Relaxed structures: Fm-3m LiF(100) on P63/mmc MoS2(0001)

8 cells of LiF(100) on 7 of MoS2(0001), with [01-1] along [1-100]; the film is strained by −0.9% and −2.0% in the plane and +1.2% along its normal. The learned potential PET-MAD placed the film on the substrate, for up to three pairs of terminations. DFT then relaxed up to 6 Å on each side of the interface, with the rest of the substrate held and the rest of the film rigid, and the same atoms of each slab alone.

The interface (72 F, 72 Li, 28 Mo and 56 S atoms), relaxed in r2SCAN+rVV10:
228
Lattice="0 5.4989 0 -11.1117 -2.7494 0 0 0 53.76" pbc="T T F"
S -9.525 -1.832 6.53
S -7.938 0.918 6.53
S -4.763 0.918 6.53
S -1.589 0.918 6.53
S -6.351 3.667 6.53
S -3.176 3.667 6.53
S -0.001 3.667 6.53
Mo -7.939 -0.916 8.085
Mo -4.764 -0.916 8.085
Mo -9.526 1.833 8.085
Mo -6.352 1.833 8.085
Mo -3.177 1.833 8.085
Mo -0.002 1.833 8.085
Mo -1.59 4.583 8.085
S -9.526 -1.831 9.641
S -7.939 0.918 9.641
S -4.764 0.918 9.641
S -1.589 0.918 9.641
S -6.352 3.668 9.641
S -3.177 3.668 9.641
S -0.002 3.668 9.641
S -7.937 -0.916 12.691
S -4.762 -0.916 12.691
S -9.524 1.833 12.691
S -6.349 1.833 12.691
S -3.175 1.833 12.691
S 0 1.833 12.691
S -1.587 4.582 12.691
Mo -9.524 -1.833 14.246
Mo -7.937 0.916 14.246
Mo -4.762 0.916 14.246
Mo -1.587 0.916 14.246
Mo -6.349 3.666 14.246
Mo -3.175 3.666 14.246
Mo 0 3.666 14.246
S -7.937 -0.916 15.802
S -4.762 -0.916 15.802
S -9.524 1.833 15.802
S -6.349 1.833 15.802
S -3.175 1.833 15.802
S 0 1.833 15.802
S -1.587 4.582 15.802
S -9.524 -1.833 18.892
S -7.937 0.916 18.892
S -4.762 0.916 18.892
S -1.587 0.916 18.892
S -6.349 3.666 18.892
S -3.175 3.666 18.892
S 0 3.666 18.892
Mo -7.937 -0.916 20.448
Mo -4.762 -0.916 20.448
Mo -9.524 1.833 20.448
Mo -6.349 1.833 20.448
Mo -3.175 1.833 20.448
Mo 0 1.833 20.448
Mo -1.587 4.582 20.448
S -9.524 -1.833 22.003
S -7.937 0.916 22.003
S -4.762 0.916 22.003
S -1.587 0.916 22.003
S -6.349 3.666 22.003
S -3.175 3.666 22.003
S 0 3.666 22.003
S -7.937 -0.931 25.1
S -4.762 -0.931 25.101
S -9.523 1.82 25.1
S -6.349 1.821 25.1
S -3.175 1.821 25.101
S 0 1.82 25.101
S -1.586 4.569 25.101
Mo -9.526 -1.847 26.656
Mo -11.11 0.903 26.656
Mo -7.936 0.903 26.655
Mo -4.761 0.903 26.654
Mo -1.588 0.904 26.655
Mo -6.35 3.652 26.658
Mo -3.173 3.653 26.657
S -7.941 -0.927 28.208
S -4.761 -0.927 28.207
S -9.518 1.819 28.211
S -6.348 1.818 28.212
S -3.178 1.819 28.211
S -0.005 1.821 28.209
S -1.581 4.571 28.208
F -10.425 -2.325 31.12
F -10.423 0.426 31.121
F -7.646 0.427 31.124
F -4.869 0.428 31.125
F -2.092 0.426 31.123
F -7.646 3.172 31.12
F -4.869 3.172 31.121
F -2.09 3.173 31.12
Li -9.033 -0.95 31.176
Li -6.257 -0.95 31.181
Li -9.038 1.799 31.167
Li -6.258 1.799 31.164
Li -3.478 1.799 31.165
Li -0.699 1.799 31.169
Li -3.481 4.548 31.18
Li -0.705 4.548 31.172
Li -10.425 -2.326 33.138
F -9.035 -0.951 33.147
F -6.257 -0.951 33.147
Li -10.424 0.424 33.138
Li -7.646 0.426 33.139
Li -4.868 0.426 33.139
Li -2.091 0.425 33.138
F -9.036 1.799 33.147
F -6.258 1.799 33.148
F -3.479 1.799 33.148
F -0.701 1.798 33.147
Li -7.646 3.171 33.139
Li -4.868 3.17 33.139
Li -2.09 3.172 33.139
F -3.48 4.547 33.147
F -0.702 4.548 33.147
F -10.424 -2.326 35.153
Li -9.035 -0.952 35.154
Li -6.257 -0.952 35.154
F -10.424 0.423 35.152
F -7.646 0.423 35.153
F -4.869 0.423 35.153
F -2.09 0.423 35.152
Li -9.036 1.798 35.154
Li -6.257 1.798 35.154
Li -3.479 1.798 35.154
Li -0.701 1.798 35.154
F -7.646 3.172 35.153
F -4.869 3.172 35.153
F -2.09 3.172 35.153
Li -3.479 4.547 35.154
Li -0.702 4.547 35.154
Li -10.424 -2.327 37.161
F -9.035 -0.952 37.161
F -6.257 -0.952 37.161
Li -10.424 0.422 37.161
Li -7.646 0.422 37.161
Li -4.869 0.422 37.161
Li -2.091 0.422 37.161
F -9.035 1.797 37.161
F -6.257 1.797 37.161
F -3.479 1.797 37.161
F -0.702 1.797 37.161
Li -7.646 3.172 37.161
Li -4.869 3.172 37.161
Li -2.091 3.172 37.161
F -3.479 4.547 37.161
F -0.702 4.547 37.161
F -10.424 -2.327 39.169
Li -9.035 -0.952 39.169
Li -6.257 -0.952 39.169
F -10.424 0.422 39.169
F -7.646 0.422 39.169
F -4.869 0.422 39.169
F -2.091 0.422 39.169
Li -9.035 1.797 39.169
Li -6.257 1.797 39.169
Li -3.479 1.797 39.169
Li -0.702 1.797 39.169
F -7.646 3.172 39.169
F -4.869 3.172 39.169
F -2.091 3.172 39.169
Li -3.479 4.547 39.169
Li -0.702 4.547 39.169
Li -10.424 -2.327 41.176
F -9.035 -0.952 41.176
F -6.257 -0.952 41.176
Li -10.424 0.422 41.176
Li -7.646 0.422 41.176
Li -4.869 0.422 41.176
Li -2.091 0.422 41.176
F -9.035 1.797 41.176
F -6.257 1.797 41.176
F -3.479 1.797 41.176
F -0.702 1.797 41.176
Li -7.646 3.172 41.176
Li -4.869 3.172 41.176
Li -2.091 3.172 41.176
F -3.479 4.547 41.176
F -0.702 4.547 41.176
F -10.424 -2.327 43.184
Li -9.035 -0.952 43.184
Li -6.257 -0.952 43.184
F -10.424 0.422 43.184
F -7.646 0.422 43.184
F -4.869 0.422 43.184
F -2.091 0.422 43.184
Li -9.035 1.797 43.184
Li -6.257 1.797 43.184
Li -3.479 1.797 43.184
Li -0.702 1.797 43.184
F -7.646 3.172 43.184
F -4.869 3.172 43.184
F -2.091 3.172 43.184
Li -3.479 4.547 43.184
Li -0.702 4.547 43.184
Li -10.421 -2.326 45.203
F -9.033 -0.953 45.194
F -6.255 -0.953 45.194
Li -10.421 0.423 45.203
Li -7.643 0.423 45.203
Li -4.865 0.423 45.203
Li -2.087 0.423 45.203
F -9.033 1.797 45.194
F -6.255 1.797 45.194
F -3.477 1.797 45.194
F -0.699 1.797 45.194
Li -7.643 3.173 45.203
Li -4.865 3.173 45.203
Li -2.087 3.173 45.203
F -3.477 4.546 45.194
F -0.699 4.546 45.194
F -10.42 -2.327 47.239
Li -9.033 -0.955 47.156
Li -6.255 -0.955 47.156
F -10.42 0.422 47.239
F -7.642 0.422 47.239
F -4.864 0.422 47.239
F -2.086 0.422 47.239
Li -9.033 1.795 47.156
Li -6.255 1.795 47.156
Li -3.478 1.795 47.156
Li -0.7 1.795 47.156
F -7.642 3.172 47.239
F -4.864 3.172 47.239
F -2.086 3.172 47.239
Li -3.478 4.544 47.156
Li -0.7 4.544 47.156

The strained slab of Fm-3m LiF(100) alone (72 F and 72 Li atoms), relaxed in r2SCAN+rVV10:
144
Lattice="0 5.4989 0 -11.1117 -2.7494 0 0 0 30.24" pbc="T T F"
F -10.424 -2.331 7.064
Li -9.036 -0.957 7.123
Li -6.259 -0.958 7.123
F -10.425 0.418 7.063
F -7.647 0.418 7.063
F -4.869 0.418 7.063
F -2.091 0.418 7.063
Li -9.037 1.792 7.123
Li -6.258 1.791 7.122
Li -3.48 1.791 7.123
Li -0.703 1.793 7.123
F -7.646 3.167 7.064
F -4.869 3.167 7.064
F -2.091 3.167 7.064
Li -3.482 4.542 7.122
Li -0.703 4.542 7.123
Li -10.425 -2.331 9.081
F -9.036 -0.956 9.094
F -6.258 -0.956 9.095
Li -10.425 0.418 9.084
Li -7.648 0.418 9.084
Li -4.87 0.419 9.086
Li -2.093 0.418 9.084
F -9.036 1.793 9.095
F -6.258 1.793 9.095
F -3.48 1.793 9.095
F -0.702 1.793 9.095
Li -7.647 3.168 9.082
Li -4.87 3.168 9.083
Li -2.091 3.168 9.082
F -3.48 4.543 9.095
F -0.702 4.543 9.095
F -10.425 -2.331 11.104
Li -9.037 -0.957 11.105
Li -6.259 -0.956 11.104
F -10.425 0.419 11.104
F -7.647 0.419 11.104
F -4.87 0.419 11.104
F -2.092 0.419 11.104
Li -9.039 1.793 11.102
Li -6.261 1.794 11.104
Li -3.482 1.794 11.104
Li -0.704 1.793 11.103
F -7.647 3.168 11.104
F -4.87 3.169 11.104
F -2.092 3.168 11.104
Li -3.481 4.542 11.104
Li -0.703 4.542 11.104
Li -10.426 -2.329 13.114
F -9.037 -0.955 13.114
F -6.259 -0.955 13.114
Li -10.426 0.42 13.114
Li -7.648 0.42 13.114
Li -4.87 0.42 13.114
Li -2.093 0.42 13.114
F -9.037 1.795 13.114
F -6.259 1.795 13.114
F -3.481 1.795 13.114
F -0.704 1.795 13.114
Li -7.648 3.169 13.114
Li -4.87 3.169 13.114
Li -2.093 3.169 13.114
F -3.481 4.544 13.114
F -0.704 4.544 13.114
F -10.426 -2.329 15.121
Li -9.037 -0.955 15.121
Li -6.259 -0.955 15.121
F -10.426 0.42 15.121
F -7.648 0.42 15.121
F -4.87 0.42 15.121
F -2.093 0.42 15.121
Li -9.037 1.795 15.121
Li -6.259 1.795 15.121
Li -3.481 1.795 15.121
Li -0.704 1.795 15.121
F -7.648 3.169 15.121
F -4.87 3.169 15.121
F -2.093 3.169 15.121
Li -3.481 4.544 15.121
Li -0.704 4.544 15.121
Li -10.426 -2.329 17.129
F -9.037 -0.955 17.129
F -6.259 -0.955 17.129
Li -10.426 0.42 17.129
Li -7.648 0.42 17.129
Li -4.87 0.42 17.129
Li -2.093 0.42 17.129
F -9.037 1.795 17.129
F -6.259 1.795 17.129
F -3.481 1.795 17.129
F -0.704 1.795 17.129
Li -7.648 3.169 17.129
Li -4.87 3.169 17.129
Li -2.093 3.169 17.129
F -3.481 4.544 17.129
F -0.704 4.544 17.129
F -10.426 -2.329 19.136
Li -9.037 -0.955 19.136
Li -6.259 -0.955 19.136
F -10.426 0.42 19.136
F -7.648 0.42 19.136
F -4.87 0.42 19.136
F -2.093 0.42 19.136
Li -9.037 1.795 19.136
Li -6.259 1.795 19.136
Li -3.481 1.795 19.136
Li -0.704 1.795 19.136
F -7.648 3.169 19.136
F -4.87 3.169 19.136
F -2.093 3.169 19.136
Li -3.481 4.544 19.136
Li -0.704 4.544 19.136
F -9.035 -0.955 21.147
F -6.257 -0.955 21.147
F -9.035 1.794 21.147
F -6.257 1.794 21.147
F -3.479 1.794 21.147
F -0.701 1.794 21.147
F -3.479 4.544 21.147
F -0.701 4.544 21.147
Li -10.423 -2.329 21.155
Li -10.423 0.421 21.155
Li -7.645 0.421 21.155
Li -4.867 0.421 21.155
Li -2.089 0.421 21.155
Li -7.645 3.17 21.155
Li -4.867 3.17 21.155
Li -2.089 3.17 21.155
Li -9.035 -0.957 23.109
Li -6.257 -0.957 23.109
Li -9.035 1.792 23.109
Li -6.257 1.792 23.109
Li -3.48 1.792 23.109
Li -0.702 1.792 23.109
Li -3.48 4.542 23.109
Li -0.702 4.542 23.109
F -10.422 -2.33 23.191
F -10.422 0.42 23.191
F -7.644 0.42 23.191
F -4.866 0.42 23.191
F -2.088 0.42 23.191
F -7.644 3.169 23.191
F -4.866 3.169 23.191
F -2.088 3.169 23.191
